Relaxed structures: Fm-3m Al(110) on P6/mmm NbAu2(10-11)

6 cells of Al(110) on 3 of NbAu2(10-11), with [1-10] along [1-10-1]; the film is strained by +1.2% and −0.1% in the plane and −0.2% along its normal. The learned potential PET-MAD placed the film on the substrate, for up to three pairs of terminations. DFT then relaxed up to 6 Å on each side of the interface, with the rest of the substrate held and the rest of the film rigid, and the same atoms of each slab alone.

The interface (Al54Au36Nb18), relaxed in r2SCAN+rVV10:
108
Lattice="6.9756 4.8674 0 -6.9756 4.8674 0 0 0 38.4" pbc="T T F"
Au -4.649 4.682 6.774
Au 0.001 4.682 6.774
Au 4.652 4.682 6.774
Au 0.001 1.139 7.309
Nb -2.327 2.896 7.327
Nb 2.324 2.896 7.327
Au -2.325 6.006 7.309
Au 2.326 6.006 7.309
Nb -0.002 7.763 7.327
Au -0.001 3.182 9.081
Au -2.327 8.049 9.081
Au 2.324 8.049 9.081
Nb -4.652 6.198 9.375
Nb -0.001 6.198 9.375
Nb 4.649 6.198 9.375
Au -2.327 4.349 9.746
Au 2.324 4.349 9.746
Au -0.001 9.217 9.746
Au 0 1.625 11.327
Au -2.325 6.493 11.327
Au 2.325 6.493 11.327
Nb -4.65 4.605 11.676
Nb 0 4.605 11.676
Nb 4.65 4.605 11.676
Au -2.325 2.727 12.053
Au 2.325 2.727 12.053
Au 0 7.594 12.053
Au 0 0.081 13.561
Au -2.325 4.949 13.561
Au 2.325 4.949 13.561
Nb -0.004 3.097 13.871
Nb -2.325 7.967 13.867
Nb 2.328 7.953 13.863
Au 4.651 6.008 14.344
Au -4.653 5.994 14.359
Au 0.002 5.998 14.36
Au -2.322 3.361 15.815
Au 2.323 3.368 15.802
Au -0.026 8.253 15.777
Nb -2.33 6.424 16.142
Nb -0.016 1.516 16.192
Nb 2.346 6.319 16.163
Au -4.659 4.354 16.671
Au 0.01 4.387 16.67
Au 4.623 4.435 16.674
Au 0.051 6.706 18.039
Au 2.257 1.815 18.058
Au -2.302 1.858 18.178
Nb -2.313 4.913 18.241
Nb -0.068 9.651 18.29
Nb 2.364 4.767 18.497
Al 2.341 7.472 18.789
Au -2.295 7.643 19.075
Au -0.009 3.104 19.206
Au -4.75 4.667 20.017
Al 4.68 5.026 20.159
Al 0.054 5.576 20.267
Al 2.517 2.656 20.501
Al -2.287 3.845 20.67
Al 0.098 1.065 20.8
Al 2.439 5.236 21.637
Al -1.994 6.739 21.678
Al 0.397 8.313 21.854
Al 0.243 3.416 22.028
Al -2.158 1.76 22.244
Al -4.26 5.204 22.313
Al 0.253 5.883 23.23
Al 2.605 2.76 23.296
Al 4.961 4.186 23.289
Al -2.014 4.26 23.399
Al 2.547 7.502 23.378
Al 0.267 1.002 23.457
Al 2.59 5.08 24.716
Al -2.062 6.682 24.712
Al -2.058 1.789 24.828
Al 0.275 3.443 24.768
Al 0.256 8.275 24.771
Al -4.387 5.073 24.861
Al 0.263 0.996 26.143
Al 2.588 2.619 26.143
Al -2.063 4.241 26.143
Al 4.913 4.241 26.143
Al 0.263 5.864 26.143
Al 2.588 7.486 26.143
Al -2.063 1.806 27.575
Al 0.262 3.428 27.575
Al -4.388 5.051 27.575
Al 2.588 5.051 27.575
Al -2.063 6.673 27.575
Al 0.262 8.296 27.575
Al 0.263 0.994 28.94
Al 2.588 2.616 28.94
Al -2.063 4.239 28.94
Al 4.913 4.239 28.94
Al 0.263 5.861 28.94
Al 2.588 7.484 28.94
Al -2.07 1.801 30.406
Al 0.255 3.423 30.406
Al -4.395 5.046 30.406
Al 2.58 5.046 30.406
Al -2.07 6.668 30.406
Al 0.255 8.291 30.406
Al 0.256 0.989 31.709
Al 2.582 2.611 31.709
Al -2.069 4.234 31.709
Al 4.907 4.234 31.709
Al 0.256 5.856 31.709
Al 2.582 7.479 31.709

The strained slab of Fm-3m Al(110) alone (Al54), relaxed in r2SCAN+rVV10:
54
Lattice="6.9756 4.8674 0 -6.9756 4.8674 0 0 0 25.6" pbc="T T F"
Al 0.23 0.843 7.268
Al 2.555 2.465 7.268
Al -2.095 4.088 7.268
Al 4.881 4.088 7.268
Al 0.23 5.71 7.268
Al 2.556 7.332 7.268
Al -2.094 1.655 8.582
Al 0.231 3.277 8.582
Al -4.419 4.9 8.582
Al 2.557 4.9 8.582
Al -2.093 6.522 8.582
Al 0.232 8.145 8.582
Al 0.231 0.844 10.021
Al 2.556 2.466 10.021
Al -2.094 4.088 10.021
Al 4.881 4.089 10.021
Al 0.231 5.711 10.021
Al 2.556 7.333 10.021
Al -2.093 1.656 11.368
Al 0.232 3.279 11.368
Al -4.418 4.901 11.368
Al 2.557 4.901 11.368
Al -2.093 6.524 11.368
Al 0.232 8.146 11.368
Al 0.233 0.846 12.794
Al 2.559 2.469 12.794
Al -2.092 4.091 12.794
Al 4.884 4.091 12.794
Al 0.233 5.714 12.794
Al 2.559 7.336 12.794
Al -2.092 1.656 14.226
Al 0.233 3.279 14.226
Al -4.417 4.901 14.226
Al 2.558 4.901 14.226
Al -2.092 6.524 14.226
Al 0.233 8.146 14.226
Al 0.233 0.844 15.59
Al 2.558 2.466 15.59
Al -2.092 4.089 15.59
Al 4.884 4.089 15.59
Al 0.233 5.711 15.59
Al 2.558 7.334 15.59
Al -2.099 1.651 17.056
Al 0.226 3.274 17.056
Al -4.424 4.896 17.056
Al 2.551 4.896 17.056
Al -2.099 6.518 17.056
Al 0.226 8.141 17.056
Al 0.227 0.839 18.36
Al 2.552 2.461 18.36
Al -2.098 4.084 18.36
Al 4.878 4.084 18.36
Al 0.227 5.706 18.36
Al 2.552 7.329 18.36
